Relaxed surfaces of FeAs (Pnma)

Miller indices refer to the conventional cell with roughly a = 5.5 Å, b = 3.4 Å, c = 6.0 Å. A slab's termination, or an adsorbate's site, needn't be the most stable one. Unless it was free, the lattice is the bulk crystal's, which may come from another functional.

A (011) slab with H added as an adsorbate (12 As, 12 Fe and 1 H atoms, net moment 0.2 μB), relaxed in RPBE with the first 14 atoms held:
25
Lattice="5.5237 0 0 0 6.9349 0 0 0 21.8414" pbc="T T F"
As 3.842 0.802 5.723
As 4.444 4.269 5.723
Fe 5.483 2.197 6.747
Fe 2.803 5.665 6.747
Fe 2.871 2.804 6.939
Fe 5.415 6.271 6.939
As 1.674 0.784 7.58
As 1.088 4.251 7.58
As 4.392 2.673 8.806
As 3.893 6.141 8.806
Fe 0.009 0.703 9.577
Fe 2.753 4.17 9.577
Fe 2.771 1.182 9.765
Fe 5.515 4.65 9.765
As 1.628 6.149 10.539
As 1.13 2.679 10.582
As 4.426 1.095 11.7
As 3.861 4.605 11.713
Fe 0.098 6.05 12.381
Fe 2.724 2.598 12.509
Fe 2.726 6.618 12.604
Fe 5.515 3.134 12.658
As 1.085 1.095 13.596
H 4.1 2.855 13.571
As 1.614 4.586 13.618

A (011) slab with O added as an adsorbate (12 As, 12 Fe and 1 O atoms, net moment 0.1 μB), relaxed in RPBE with the first 14 atoms held:
25
Lattice="5.5237 0 0 0 6.9349 0 0 0 21.8414" pbc="T T F"
As 3.842 0.802 5.723
As 4.444 4.269 5.723
Fe 5.483 2.197 6.747
Fe 2.803 5.665 6.747
Fe 2.871 2.804 6.939
Fe 5.415 6.271 6.939
As 1.674 0.784 7.58
As 1.088 4.251 7.58
As 4.392 2.673 8.806
As 3.893 6.141 8.806
Fe 0.009 0.703 9.577
Fe 2.753 4.17 9.577
Fe 2.771 1.182 9.765
Fe 5.515 4.65 9.765
As 1.625 6.139 10.534
As 1.145 2.685 10.658
As 4.414 1.055 11.69
As 3.851 4.572 11.686
Fe 0.074 6.01 12.339
Fe 2.72 6.582 12.556
Fe 2.815 2.541 12.889
Fe 5.422 3.094 12.916
As 1.073 0.915 13.691
As 1.6 4.682 13.679
O 4.111 2.834 14.099

A (011) slab with O added as an adsorbate (12 As, 12 Fe and 1 O atoms, net moment 0.2 μB), relaxed in RPBE with the first 14 atoms held:
25
Lattice="5.5237 0 0 0 6.9349 0 0 0 21.8414" pbc="T T F"
As 3.842 0.802 5.723
As 4.444 4.269 5.723
Fe 5.483 2.197 6.747
Fe 2.803 5.665 6.747
Fe 2.871 2.804 6.939
Fe 5.415 6.271 6.939
As 1.674 0.784 7.58
As 1.088 4.251 7.58
As 4.392 2.673 8.806
As 3.893 6.141 8.806
Fe 0.009 0.703 9.577
Fe 2.753 4.17 9.577
Fe 2.771 1.182 9.765
Fe 5.515 4.65 9.765
As 1.14 2.674 10.559
As 1.606 6.151 10.591
As 3.83 4.588 11.624
As 4.438 1.1 11.761
Fe 2.683 2.584 12.416
Fe 0.094 6.028 12.567
Fe 2.746 6.615 12.608
Fe 0.028 3.167 12.664
As 1.169 1.114 13.647
O 0.398 4.606 13.886
As 2.314 4.55 13.855

A (011) slab (12 As and 12 Fe atoms), relaxed in RPBE with the first 14 atoms held:
24
Lattice="5.5237 0 0 0 6.9349 0 0 0 21.8414" pbc="T T F"
As 3.842 0.802 5.723
As 4.444 4.269 5.723
Fe 5.483 2.197 6.747
Fe 2.803 5.665 6.747
Fe 2.871 2.804 6.939
Fe 5.415 6.271 6.939
As 1.674 0.784 7.58
As 1.088 4.251 7.58
As 4.392 2.673 8.806
As 3.893 6.141 8.806
Fe 0.009 0.703 9.577
Fe 2.753 4.17 9.577
Fe 2.771 1.182 9.765
Fe 5.515 4.65 9.765
As 1.132 2.679 10.535
As 1.63 6.146 10.536
As 4.44 1.101 11.763
As 3.851 4.569 11.762
Fe 2.654 2.546 12.401
Fe 0.115 6.013 12.406
Fe 0.037 3.152 12.591
Fe 2.731 6.619 12.59
As 1.087 1.077 13.615
As 1.687 4.542 13.615
